Relaxed structures from a DFT study of Cu on Si's site at the C core of the basal 90° Shockley partial in SiC (P63mc)

They can include metastable forms and reference structures, such as a clean host or a free molecule. Learned potentials proposed many of the starting structures, and made any amorphous part.

The defect in the dipole's cell (C448CuSi447, net moment 1 μB), relaxed in r2SCAN:
896
Lattice="19.5527 -20.1928 -1.5565 17.7566 20.1928 1.5522 0 0 12.3107" pbc="T T T"
C 8.883 -5.505 -0.064
C 17.583 -17.965 -0.016
Si 19.376 -17.344 -0.013
C 19.46 -15.45 -0.012
Si 15.942 -14.794 -0.012
Si 21.25 -14.827 -0.013
C 15.972 -12.903 -0.012
C 21.287 -12.924 -0.013
Si 14.207 -12.273 -0.012
Si 19.515 -12.289 -0.012
Si 24.856 -12.311 -0.018
C 14.204 -10.398 -0.013
C 19.522 -10.396 -0.011
C 24.866 -10.399 -0.013
Si 12.428 -9.787 -0.015
Si 17.743 -9.764 -0.011
Si 23.085 -9.757 -0.012
Si 28.434 -9.758 -0.014
C 12.408 -7.911 -0.021
C 17.719 -7.871 -0.011
C 23.075 -7.845 -0.009
C 28.442 -7.829 -0.008
Si 8.88 -7.355 -0.036
Si 14.167 -7.277 -0.014
Si 19.488 -7.241 -0.009
Si 24.857 -7.198 -0.008
Si 30.234 -7.203 -0.016
C 14.122 -5.399 -0.011
C 19.433 -5.35 -0.008
C 24.827 -5.286 -0.003
C 30.259 -5.286 -0.021
Si 10.63 -4.874 -0.02
Si 5.398 -4.834 -0.018
Si 15.868 -4.744 -0.007
Si 21.198 -4.706 -0.008
Si 32.08 -4.687 -0.012
Si 26.617 -4.617 0.032
C 5.473 -2.961 -0.012
C 10.627 -3.033 -0.008
C 15.762 -2.852 0
C 21.082 -2.811 -0.011
C 32.162 -2.782 -0.018
Si 3.784 -2.25 0.007
Si 13.975 -2.246 0.002
Si 19.261 -2.197 -0.005
Si 24.64 -2.116 0.012
Si 30.374 -2.106 -0.029
C 13.769 -0.358 0.025
C 19.053 -0.312 -0.002
C 36.013 -0.304 -0.009
C 26.562 -2.683 0.092
C 4.058 -0.358 0.065
Si 5.961 0.211 0.101
Si 11.977 0.254 0.075
Si 27.17 0.537 0.371
Si 9.409 0.243 1.239
C 8.06 -3.03 1.362
Si 25.079 0.533 1.404
C 8.985 2.116 1.444
C 20.237 -17.982 1.529
C 22.126 -15.47 1.527
C 16.81 -15.432 1.526
Si 23.927 -14.857 1.52
Si 18.589 -14.809 1.526
C 13.328 -12.881 1.527
C 18.626 -12.913 1.526
C 23.958 -12.943 1.522
Si 16.859 -12.28 1.526
Si 22.182 -12.298 1.525
C 11.55 -10.408 1.525
C 16.86 -10.396 1.526
C 22.192 -10.396 1.527
C 27.541 -10.406 1.525
Si 9.773 -9.808 1.522
Si 15.084 -9.773 1.526
Si 20.409 -9.763 1.528
Si 25.761 -9.755 1.526
C 9.763 -7.942 1.51
C 15.06 -7.889 1.524
C 20.39 -7.862 1.53
C 25.761 -7.832 1.53
Si 11.525 -7.319 1.523
Si 16.822 -7.254 1.528
Si 22.166 -7.226 1.53
Si 27.548 -7.187 1.536
C 6.253 -5.469 1.516
C 11.501 -5.455 1.525
C 16.767 -5.368 1.531
C 22.116 -5.331 1.532
C 27.555 -5.267 1.547
Si 8.021 -4.88 1.455
Si 13.235 -4.781 1.528
Si 18.522 -4.725 1.531
Si 23.89 -4.676 1.534
Si 29.383 -4.654 1.533
C 2.881 -2.878 1.538
C 13.157 -2.89 1.541
C 18.406 -2.832 1.534
C 23.773 -2.782 1.536
C 29.453 -2.757 1.533
Si 6.359 -2.37 1.522
Si 11.386 -2.299 1.528
Si 16.603 -2.214 1.541
Si 21.935 -2.176 1.533
Si 33.116 -2.172 1.525
C 1.345 -0.32 1.546
C 21.691 -0.293 1.531
C 33.361 -0.279 1.499
Si 19.892 0.328 1.541
Si 35.163 0.337 1.521
Si 29.927 0.396 1.524
C 3.365 2.188 1.545
C 19.727 2.22 1.543
Si 5.201 2.784 1.533
Si 10.768 2.775 1.528
Si 16.16 2.825 1.55
Si 21.471 2.863 1.541
Si 31.861 2.895 1.543
C 5.26 4.689 1.533
C 10.699 4.674 1.538
C 16.074 4.715 1.546
C 21.399 4.748 1.545
C 31.924 4.781 1.542
Si 7.065 5.313 1.514
Si 12.48 5.327 1.543
Si 17.843 5.356 1.544
Si 28.428 5.458 1.548
C 7.081 7.234 1.531
C 12.45 7.236 1.543
C 17.802 7.251 1.544
C 23.12 7.28 1.547
C 28.428 7.323 1.542
Si 10.66 7.862 1.542
Si 16.017 7.873 1.545
Si 21.343 7.884 1.544
Si 26.653 7.914 1.547
C 10.66 9.779 1.544
C 16.008 9.767 1.545
C 21.328 9.761 1.542
C 26.644 9.775 1.537
Si 14.231 10.407 1.546
Si 19.557 10.392 1.543
Si 24.867 10.379 1.539
C 24.864 12.245 1.533
C 14.251 12.312 1.547
C 19.568 12.281 1.543
Si 16.039 12.93 1.546
Si 21.342 12.889 1.54
C 16.093 14.824 1.548
C 21.38 14.767 1.541
Si 17.889 15.447 1.547
Si 16.255 17.994 1.549
Si 27.66 -2.092 1.608
C 11.159 -0.408 1.605
C 16.387 -0.329 1.557
Si 3.156 0.297 1.559
Si 14.566 0.29 1.583
C 14.39 2.184 1.556
C 30.086 2.289 1.558
C 24.913 2.385 1.552
Si 26.665 2.991 1.602
C 26.668 4.846 1.573
Si 23.149 5.401 1.551
C 18.002 17.343 1.552
C 6.744 -0.534 1.75
C 28.156 -0.238 1.737
C 8.269 -0.527 2.467
Si 8.8 -2.356 2.901
Si 8.88 -7.341 3.043
C 8.874 -5.48 3.017
Si 10.612 -4.827 3.048
Si 24.68 -2.12 3.045
C 24.409 -0.238 3.001
C 30.821 -0.247 3.014
Si 22.553 0.359 3.05
Si 7.948 2.73 2.982
C 7.96 4.649 3.034
C 17.58 -17.964 3.064
Si 19.374 -17.343 3.067
C 19.458 -15.45 3.066
Si 15.953 -14.781 3.066
Si 21.248 -14.826 3.066
C 15.979 -12.896 3.066
C 21.286 -12.923 3.065
Si 14.21 -12.275 3.067
Si 19.514 -12.289 3.066
Si 24.858 -12.315 3.06
C 14.207 -10.401 3.066
C 19.521 -10.396 3.067
C 24.868 -10.401 3.065
Si 12.432 -9.792 3.063
Si 17.742 -9.766 3.067
Si 23.085 -9.758 3.066
Si 28.434 -9.758 3.067
C 12.415 -7.922 3.057
C 17.717 -7.873 3.067
C 23.075 -7.846 3.068
C 28.442 -7.829 3.075
Si 14.17 -7.28 3.062
Si 19.487 -7.242 3.069
Si 24.858 -7.2 3.069
Si 30.234 -7.203 3.076
C 14.128 -5.402 3.063
C 19.431 -5.352 3.071
C 24.83 -5.289 3.07
C 30.261 -5.287 3.084
Si 5.403 -4.827 3.061
Si 15.869 -4.744 3.07
Si 21.196 -4.709 3.07
Si 32.086 -4.695 3.074
Si 26.62 -4.62 3.076
C 5.486 -2.95 3.068
C 10.567 -2.932 3.056
C 15.765 -2.85 3.078
C 21.076 -2.816 3.071
C 32.181 -2.8 3.077
C 26.57 -2.688 3.079
Si 3.777 -2.254 3.075
Si 13.975 -2.244 3.086
Si 19.258 -2.199 3.074
Si 30.412 -2.11 3.069
C 3.97 -0.356 3.103
C 13.702 -0.361 3.143
C 19.042 -0.315 3.073
C 36 -0.302 3.072
Si 5.764 0.235 3.132
Si 0.503 0.319 3.087
Si 17.244 0.312 3.087
Si 32.565 0.362 3.051
C 6.077 2.127 3.065
C 11.673 2.128 3.097
C 17.074 2.205 3.085
C 22.356 2.245 3.082
C 32.714 2.256 3.075
C 27.529 2.377 3.148
Si 2.496 2.827 3.087
Si 13.461 2.789 3.096
Si 18.828 2.843 3.081
Si 24.073 2.928 3.101
Si 34.49 2.871 3.075
Si 29.279 3 3.092
C 13.384 4.687 3.085
C 18.745 4.73 3.082
C 24.033 4.799 3.101
C 29.303 4.852 3.082
Si 9.765 5.287 3.071
Si 15.163 5.339 3.085
Si 20.504 5.372 3.083
Si 25.785 5.443 3.107
Si 31.073 5.438 3.081
C 9.762 7.214 3.079
C 15.126 7.242 3.083
C 20.465 7.26 3.083
C 25.772 7.309 3.09
Si 7.981 7.866 3.074
Si 13.337 7.866 3.084
Si 18.686 7.877 3.082
Si 23.995 7.9 3.085
Si 29.312 7.92 3.081
C 13.334 9.771 3.085
C 18.672 9.763 3.082
C 23.984 9.766 3.079
Si 11.555 10.423 3.084
Si 16.899 10.399 3.083
Si 22.211 10.385 3.08
C 11.568 12.347 3.086
C 16.917 12.297 3.084
C 22.215 12.264 3.079
Si 18.697 12.915 3.083
Si 23.988 12.859 3.073
Si 13.366 12.954 3.085
C 18.749 14.804 3.084
C 13.41 14.853 3.085
Si 20.533 15.42 3.082
Si 15.22 15.468 3.086
C 15.326 17.366 3.086
Si 18.907 17.976 3.091
Si 11.831 0.228 3.196
Si 27.877 0.565 3.443
Si 8.33 0.216 4.282
C 8.05 -3.009 4.49
Si 29.971 0.541 4.472
C 8.797 2.084 4.51
C 20.238 -17.981 4.606
C 22.126 -15.469 4.604
C 16.808 -15.434 4.605
Si 23.928 -14.857 4.601
Si 18.589 -14.811 4.606
C 13.325 -12.888 4.606
C 18.626 -12.914 4.606
C 23.958 -12.944 4.6
Si 16.859 -12.28 4.606
Si 22.182 -12.299 4.603
C 11.551 -10.408 4.602
C 16.86 -10.396 4.606
C 22.192 -10.397 4.605
C 27.54 -10.409 4.602
Si 9.773 -9.809 4.597
Si 15.084 -9.772 4.604
Si 20.41 -9.762 4.606
Si 25.761 -9.755 4.605
C 9.764 -7.945 4.582
C 15.059 -7.888 4.604
C 20.391 -7.861 4.607
C 25.76 -7.83 4.609
Si 11.525 -7.32 4.588
Si 16.821 -7.254 4.606
Si 22.169 -7.224 4.608
Si 27.543 -7.178 4.614
C 6.254 -5.471 4.592
C 11.502 -5.454 4.581
C 16.767 -5.369 4.609
C 22.123 -5.326 4.609
C 27.533 -5.243 4.626
Si 8.015 -4.871 4.553
Si 13.243 -4.795 4.603
Si 18.522 -4.726 4.61
Si 23.901 -4.669 4.607
Si 29.337 -4.603 4.609
C 2.88 -2.872 4.613
C 13.176 -2.914 4.613
C 18.406 -2.833 4.614
C 23.806 -2.767 4.599
C 29.336 -2.629 4.605
Si 11.411 -2.361 4.625
Si 6.366 -2.307 4.599
Si 16.606 -2.215 4.619
Si 21.946 -2.174 4.603
Si 33.126 -2.173 4.608
C 1.354 -0.32 4.634
C 16.403 -0.33 4.627
C 21.691 -0.294 4.58
C 33.362 -0.281 4.605
Si 14.595 0.29 4.645
Si 19.89 0.327 4.603
Si 35.161 0.337 4.615
Si 25.119 0.386 4.6
C 3.372 2.184 4.63
C 14.403 2.184 4.628
C 19.722 2.219 4.618
C 24.96 2.284 4.633
C 30.144 2.392 4.621
Si 10.687 2.69 4.606
Si 5.207 2.778 4.624
Si 16.166 2.826 4.624
Si 21.465 2.863 4.618
Si 31.895 2.938 4.617
C 10.66 4.624 4.616
C 5.262 4.684 4.616
C 16.077 4.716 4.622
C 21.396 4.749 4.621
C 26.665 4.833 4.649
C 31.944 4.81 4.618
Si 7.069 5.295 4.594
Si 12.457 5.3 4.62
Si 17.845 5.356 4.621
Si 23.143 5.414 4.627
Si 28.429 5.448 4.631
C 7.084 7.223 4.609
C 12.439 7.22 4.62
C 17.802 7.251 4.621
C 23.116 7.288 4.624
C 28.428 7.316 4.622
Si 10.656 7.859 4.618
Si 16.017 7.872 4.621
Si 21.341 7.887 4.622
Si 26.653 7.913 4.626
C 10.659 9.776 4.621
C 16.008 9.766 4.622
C 21.327 9.763 4.619
C 26.645 9.773 4.615
Si 14.231 10.407 4.622
Si 19.557 10.393 4.621
Si 24.869 10.38 4.616
C 24.867 12.248 4.61
C 14.25 12.314 4.623
C 19.569 12.283 4.621
Si 16.039 12.931 4.623
Si 21.344 12.892 4.618
C 16.092 14.825 4.624
C 21.383 14.772 4.618
Si 17.887 15.449 4.623
C 17.998 17.347 4.628
Si 16.25 17.995 4.627
Si 27.379 -2.064 4.674
C 6.586 -0.411 4.673
Si 3.171 0.293 4.656
Si 26.671 2.972 4.675
C 11.03 -0.53 4.831
C 26.894 -0.232 4.798
C 9.494 -0.551 5.479
Si 8.965 -2.382 5.962
C 17.584 -17.965 6.14
Si 19.376 -17.344 6.145
C 19.46 -15.451 6.144
Si 15.942 -14.794 6.143
Si 21.25 -14.828 6.145
C 15.972 -12.903 6.144
C 21.287 -12.924 6.143
Si 14.208 -12.273 6.143
Si 19.515 -12.289 6.144
Si 24.858 -12.314 6.139
C 14.205 -10.399 6.142
C 19.522 -10.396 6.144
C 24.867 -10.401 6.143
Si 12.429 -9.787 6.141
Si 17.743 -9.765 6.144
Si 23.085 -9.758 6.144
Si 28.434 -9.759 6.142
C 12.408 -7.912 6.136
C 17.718 -7.871 6.145
C 23.075 -7.846 6.146
C 28.442 -7.829 6.148
Si 8.881 -7.356 6.118
Si 14.168 -7.279 6.143
Si 19.488 -7.241 6.146
Si 24.857 -7.199 6.148
Si 30.234 -7.203 6.139
C 8.886 -5.506 6.089
C 14.124 -5.401 6.147
C 19.433 -5.35 6.148
C 30.259 -5.286 6.135
Si 10.638 -4.883 6.134
Si 5.399 -4.828 6.125
Si 15.869 -4.746 6.15
Si 21.198 -4.707 6.147
Si 32.08 -4.687 6.143
C 10.643 -3.051 6.145
C 5.47 -2.946 6.116
C 21.082 -2.811 6.145
C 32.162 -2.782 6.138
Si 30.374 -2.106 6.126
C 24.233 -0.262 6.104
C 36.012 -0.304 6.148
C 30.643 -0.215 6.079
Si 22.489 0.349 6.13
Si 32.498 0.372 6.124
C 11.693 2.125 6.149
Si 7.953 2.72 6.096
C 7.963 4.642 6.132
Si 23.989 12.858 6.149
C 24.827 -5.286 6.153
Si 26.617 -4.618 6.187
C 15.766 -2.854 6.158
C 26.562 -2.683 6.247
Si 13.98 -2.251 6.161
Si 3.775 -2.247 6.154
Si 19.261 -2.198 6.151
Si 24.64 -2.116 6.168
C 4.037 -0.354 6.21
C 13.779 -0.363 6.188
C 19.053 -0.313 6.154
Si 5.898 0.232 6.247
Si 11.987 0.232 6.231
Si 0.501 0.32 6.164
Si 17.239 0.312 6.169
C 6.101 2.13 6.179
C 17.072 2.205 6.165
C 22.347 2.244 6.152
C 32.702 2.258 6.154
C 27.517 2.354 6.227
Si 2.495 2.828 6.167
Si 13.47 2.799 6.157
Si 18.828 2.84 6.16
Si 24.067 2.932 6.155
Si 29.271 2.947 6.175
Si 34.486 2.868 6.157
C 13.387 4.692 6.159
C 18.745 4.728 6.16
C 24.03 4.801 6.159
C 29.296 4.821 6.168
Si 9.764 5.285 6.151
Si 15.165 5.341 6.159
Si 20.504 5.371 6.161
Si 25.785 5.441 6.181
Si 31.066 5.426 6.159
C 9.763 7.213 6.156
C 15.127 7.242 6.159
C 20.465 7.259 6.16
C 25.771 7.308 6.167
Si 7.981 7.863 6.151
Si 13.338 7.863 6.158
Si 18.685 7.877 6.16
Si 23.995 7.899 6.162
Si 29.312 7.921 6.159
C 13.336 9.768 6.159
C 18.672 9.763 6.159
C 23.984 9.765 6.156
Si 11.557 10.418 6.16
Si 16.899 10.399 6.16
Si 22.211 10.385 6.157
C 11.574 12.335 6.164
C 16.917 12.297 6.161
C 22.215 12.264 6.156
Si 18.697 12.916 6.16
Si 13.368 12.951 6.164
C 13.415 14.85 6.167
C 18.748 14.805 6.161
Si 20.533 15.424 6.158
Si 15.222 15.467 6.164
C 15.332 17.365 6.167
Si 18.906 17.977 6.169
Si 27.17 0.537 6.526
Si 9.399 0.218 7.303
C 8.053 -3.035 7.508
Si 8.025 -4.887 7.61
Si 25.079 0.533 7.559
C 8.98 2.093 7.574
C 20.239 -17.983 7.687
C 22.128 -15.471 7.685
C 16.81 -15.432 7.681
Si 23.93 -14.86 7.68
Si 18.589 -14.809 7.682
C 13.328 -12.881 7.683
C 18.625 -12.912 7.682
C 23.959 -12.945 7.679
Si 16.859 -12.28 7.681
Si 22.183 -12.299 7.682
C 11.55 -10.408 7.681
C 16.86 -10.396 7.682
C 22.193 -10.397 7.683
C 27.542 -10.407 7.68
Si 9.773 -9.808 7.678
Si 15.084 -9.773 7.682
Si 20.41 -9.763 7.683
Si 25.762 -9.755 7.682
C 9.762 -7.943 7.665
C 15.06 -7.889 7.681
C 20.39 -7.862 7.685
C 25.761 -7.832 7.686
Si 11.525 -7.32 7.681
Si 16.822 -7.254 7.684
Si 22.166 -7.227 7.685
Si 27.548 -7.187 7.691
C 6.252 -5.468 7.663
C 11.5 -5.456 7.685
C 16.767 -5.368 7.688
C 22.116 -5.331 7.687
C 27.555 -5.267 7.702
Si 13.233 -4.781 7.685
Si 18.522 -4.725 7.688
Si 23.89 -4.676 7.689
Si 29.383 -4.654 7.688
C 2.881 -2.879 7.689
C 13.152 -2.889 7.699
C 18.406 -2.832 7.691
C 23.773 -2.782 7.691
C 29.453 -2.757 7.688
Si 6.335 -2.399 7.661
Si 11.378 -2.303 7.682
Si 16.603 -2.214 7.699
Si 21.935 -2.176 7.689
Si 33.116 -2.172 7.681
C 1.345 -0.321 7.703
C 16.386 -0.329 7.717
C 21.691 -0.293 7.686
C 33.362 -0.28 7.655
Si 3.155 0.294 7.718
Si 14.565 0.29 7.743
Si 19.892 0.328 7.697
Si 35.163 0.336 7.678
Si 29.927 0.396 7.679
C 3.367 2.186 7.708
C 14.388 2.183 7.708
C 19.727 2.22 7.698
C 30.086 2.289 7.713
C 24.913 2.385 7.707
Si 5.203 2.779 7.707
Si 10.763 2.764 7.681
Si 16.159 2.824 7.703
Si 21.471 2.863 7.696
Si 31.861 2.895 7.698
C 5.261 4.685 7.696
C 10.695 4.665 7.692
C 16.073 4.715 7.699
C 21.399 4.748 7.701
C 26.668 4.846 7.728
C 31.924 4.781 7.697
Si 7.067 5.3 7.675
Si 12.477 5.322 7.699
Si 17.843 5.356 7.698
Si 23.149 5.401 7.706
Si 28.429 5.458 7.703
C 7.083 7.226 7.687
C 12.448 7.232 7.699
C 17.801 7.25 7.698
C 23.12 7.28 7.702
C 28.428 7.323 7.697
Si 10.659 7.859 7.696
Si 16.017 7.872 7.698
Si 21.343 7.884 7.699
Si 26.653 7.914 7.703
C 10.66 9.777 7.698
C 16.008 9.766 7.699
C 21.329 9.761 7.696
C 26.645 9.775 7.692
Si 14.231 10.406 7.699
Si 19.557 10.392 7.698
Si 24.868 10.378 7.693
C 24.865 12.245 7.687
C 14.251 12.312 7.701
C 19.569 12.282 7.698
Si 16.039 12.93 7.701
Si 21.343 12.891 7.695
C 16.093 14.824 7.703
C 21.381 14.771 7.694
Si 17.888 15.448 7.702
C 18 17.344 7.707
Si 16.254 17.994 7.705
Si 27.66 -2.092 7.763
C 6.694 -0.557 7.837
C 11.128 -0.414 7.753
Si 26.665 2.991 7.757
C 28.156 -0.238 7.893
C 8.152 -0.605 8.378
Si 8.765 -2.336 9.068
C 17.579 -17.964 9.219
Si 19.373 -17.343 9.222
C 19.457 -15.449 9.221
Si 15.953 -14.781 9.221
Si 21.247 -14.826 9.221
C 15.979 -12.896 9.222
C 21.285 -12.923 9.22
Si 14.21 -12.275 9.223
Si 19.514 -12.289 9.221
Si 24.86 -12.315 9.215
C 14.206 -10.401 9.222
C 19.521 -10.396 9.222
C 24.869 -10.401 9.22
Si 12.431 -9.791 9.219
Si 17.742 -9.766 9.222
Si 23.086 -9.758 9.222
Si 28.434 -9.757 9.222
C 12.414 -7.921 9.215
C 17.718 -7.873 9.223
C 23.076 -7.846 9.224
C 28.442 -7.828 9.23
Si 8.879 -7.343 9.199
Si 14.169 -7.278 9.219
Si 19.487 -7.242 9.224
Si 24.858 -7.2 9.224
Si 30.234 -7.203 9.232
C 8.871 -5.483 9.173
C 14.125 -5.399 9.221
C 19.431 -5.352 9.226
C 24.83 -5.289 9.225
C 30.261 -5.286 9.239
Si 5.398 -4.842 9.212
Si 10.604 -4.82 9.203
Si 15.867 -4.742 9.227
Si 21.196 -4.708 9.226
Si 32.086 -4.695 9.229
Si 26.62 -4.62 9.231
C 5.477 -2.976 9.214
C 10.543 -2.917 9.209
C 15.758 -2.848 9.235
C 21.076 -2.816 9.227
C 32.182 -2.8 9.233
C 26.57 -2.687 9.234
Si 3.777 -2.261 9.23
Si 13.966 -2.239 9.242
Si 19.259 -2.199 9.23
Si 24.681 -2.12 9.2
Si 30.412 -2.11 9.225
C 19.043 -0.315 9.229
C 36.002 -0.303 9.229
C 24.409 -0.238 9.157
C 30.821 -0.248 9.169
Si 0.507 0.318 9.246
Si 17.244 0.313 9.243
Si 22.553 0.359 9.205
Si 32.565 0.362 9.206
C 6.106 2.097 9.231
C 17.073 2.206 9.239
C 22.356 2.245 9.237
C 32.713 2.256 9.231
Si 8 2.691 9.157
Si 2.499 2.824 9.248
Si 13.464 2.791 9.248
Si 18.828 2.844 9.235
Si 34.489 2.871 9.23
Si 29.279 3 9.248
C 7.972 4.637 9.192
C 13.388 4.691 9.239
C 18.745 4.73 9.237
C 29.303 4.852 9.237
Si 9.774 5.289 9.23
Si 15.165 5.34 9.238
Si 20.504 5.372 9.238
Si 31.073 5.438 9.236
C 9.764 7.217 9.233
C 15.128 7.243 9.238
C 20.465 7.26 9.237
C 25.772 7.31 9.246
Si 7.983 7.864 9.228
Si 13.34 7.87 9.238
Si 18.686 7.877 9.237
Si 23.995 7.9 9.24
Si 29.312 7.92 9.237
C 13.335 9.774 9.238
C 18.672 9.763 9.236
C 23.983 9.766 9.234
Si 11.555 10.424 9.238
Si 16.899 10.399 9.238
Si 22.211 10.385 9.235
C 11.568 12.347 9.241
C 16.917 12.297 9.239
C 22.214 12.264 9.233
Si 18.697 12.914 9.238
Si 23.988 12.858 9.224
Si 13.366 12.954 9.239
C 18.749 14.804 9.239
C 13.41 14.854 9.24
Si 20.533 15.419 9.236
Si 15.22 15.468 9.241
C 15.326 17.366 9.242
Si 18.907 17.976 9.246
C 3.98 -0.365 9.256
C 13.682 -0.357 9.299
Si 5.798 0.195 9.298
Si 11.797 0.241 9.348
C 11.676 2.137 9.25
C 27.529 2.377 9.304
Si 24.073 2.928 9.257
C 24.033 4.799 9.256
Si 25.785 5.443 9.262
Si 27.877 0.565 9.599
Cu 8.26 0.367 10.543
Si 29.971 0.541 10.627
C 9.763 -7.944 10.738
Si 11.523 -7.315 10.744
C 6.252 -5.472 10.75
C 11.495 -5.446 10.737
Si 8.016 -4.874 10.71
C 8.043 -3.009 10.651
C 21.692 -0.294 10.736
C 8.929 2.199 10.701
Si 7.078 5.29 10.75
C 20.238 -17.981 10.759
C 22.127 -15.469 10.757
C 16.808 -15.434 10.76
Si 23.929 -14.858 10.75
Si 18.588 -14.81 10.761
C 13.324 -12.888 10.762
C 18.625 -12.913 10.761
C 23.959 -12.943 10.753
Si 16.859 -12.28 10.761
Si 22.183 -12.299 10.758
C 11.55 -10.408 10.758
C 16.86 -10.396 10.762
C 22.192 -10.397 10.76
C 27.54 -10.407 10.757
Si 9.773 -9.808 10.753
Si 15.084 -9.772 10.76
Si 20.41 -9.762 10.761
Si 25.761 -9.753 10.759
C 15.059 -7.887 10.759
C 20.392 -7.86 10.762
C 25.76 -7.829 10.764
Si 16.821 -7.254 10.762
Si 22.169 -7.224 10.763
Si 27.543 -7.177 10.769
C 16.766 -5.368 10.764
C 22.123 -5.326 10.764
C 27.533 -5.243 10.781
Si 13.236 -4.787 10.758
Si 18.522 -4.725 10.765
Si 23.901 -4.669 10.763
Si 29.337 -4.603 10.765
C 2.885 -2.876 10.772
C 13.158 -2.903 10.769
C 18.404 -2.832 10.769
C 23.807 -2.766 10.755
C 29.336 -2.629 10.76
Si 6.338 -2.352 10.761
Si 11.385 -2.345 10.779
Si 16.603 -2.214 10.773
Si 21.947 -2.173 10.759
Si 33.127 -2.173 10.763
Si 27.379 -2.064 10.829
C 6.549 -0.526 10.833
C 1.365 -0.322 10.791
C 16.398 -0.328 10.78
C 33.362 -0.281 10.761
Si 3.19 0.288 10.815
Si 14.588 0.294 10.796
Si 19.891 0.328 10.758
Si 35.161 0.337 10.77
Si 25.119 0.386 10.755
C 3.383 2.179 10.787
C 14.403 2.188 10.783
C 19.722 2.22 10.773
C 24.96 2.284 10.788
C 30.143 2.392 10.776
Si 10.727 2.748 10.769
Si 5.227 2.762 10.783
Si 16.166 2.828 10.779
Si 21.464 2.864 10.773
Si 31.894 2.938 10.772
Si 26.671 2.972 10.831
C 5.271 4.674 10.771
C 10.694 4.668 10.774
C 16.078 4.718 10.777
C 21.396 4.749 10.777
C 26.665 4.833 10.804
C 31.943 4.81 10.773
Si 12.474 5.323 10.776
Si 17.845 5.357 10.776
Si 23.143 5.414 10.782
Si 28.428 5.448 10.786
C 7.087 7.221 10.763
C 12.45 7.236 10.776
C 17.803 7.252 10.776
C 23.116 7.288 10.779
C 28.428 7.316 10.778
Si 10.66 7.863 10.773
Si 16.019 7.874 10.776
Si 21.341 7.887 10.777
Si 26.653 7.913 10.781
C 10.661 9.78 10.776
C 16.009 9.768 10.776
C 21.327 9.763 10.774
C 26.644 9.773 10.77
Si 14.232 10.409 10.777
Si 19.556 10.392 10.776
Si 24.868 10.38 10.771
C 24.865 12.25 10.765
C 14.25 12.315 10.778
C 19.567 12.281 10.776
Si 16.039 12.931 10.778
Si 21.341 12.888 10.773
C 16.093 14.825 10.779
C 21.379 14.765 10.773
Si 17.888 15.448 10.779
C 18.001 17.346 10.784
Si 16.251 17.994 10.783
C 10.969 -0.508 11.006
C 26.894 -0.232 10.954
C 9.503 -0.505 11.749
Si 8.936 -2.361 12.125
C 30.643 -0.215 12.234
C 24.233 -0.262 12.259
Si 0.503 0.32 12.318
Si 17.238 0.313 12.321
Si 22.489 0.35 12.285
Si 32.498 0.372 12.278
C 6.134 2.119 12.328
C 11.708 2.147 12.311
C 17.071 2.206 12.32
C 22.347 2.245 12.308
C 32.701 2.258 12.309
Si 8 2.732 12.253
Si 2.496 2.828 12.317
Si 13.479 2.808 12.318
Si 18.828 2.841 12.316
Si 24.067 2.932 12.31
Si 29.27 2.947 12.33
Si 34.485 2.868 12.312
C 7.973 4.66 12.295
C 13.395 4.701 12.316
C 18.745 4.729 12.316
C 24.03 4.801 12.314
C 29.296 4.82 12.323
Si 9.775 5.3 12.305
Si 15.17 5.345 12.316
Si 20.504 5.371 12.316
Si 25.785 5.441 12.336
Si 31.066 5.426 12.314
C 9.766 7.224 12.312
C 15.131 7.246 12.315
C 20.465 7.259 12.316
C 25.771 7.308 12.322
Si 7.982 7.866 12.305
Si 13.342 7.87 12.315
Si 18.686 7.877 12.316
Si 23.995 7.9 12.318
Si 29.312 7.921 12.314
C 13.337 9.773 12.316
C 18.672 9.763 12.315
C 23.984 9.766 12.311
Si 11.557 10.42 12.316
Si 16.899 10.399 12.316
Si 22.211 10.384 12.313
C 11.574 12.336 12.319
C 16.916 12.297 12.317
C 22.214 12.263 12.311
Si 18.697 12.915 12.316
Si 23.989 12.857 12.306
Si 13.369 12.951 12.32
C 13.416 14.85 12.322
C 18.749 14.804 12.317
Si 20.534 15.42 12.315
Si 15.223 15.467 12.32
C 15.333 17.364 12.322
Si 18.911 17.976 12.326
C 27.517 2.354 12.382
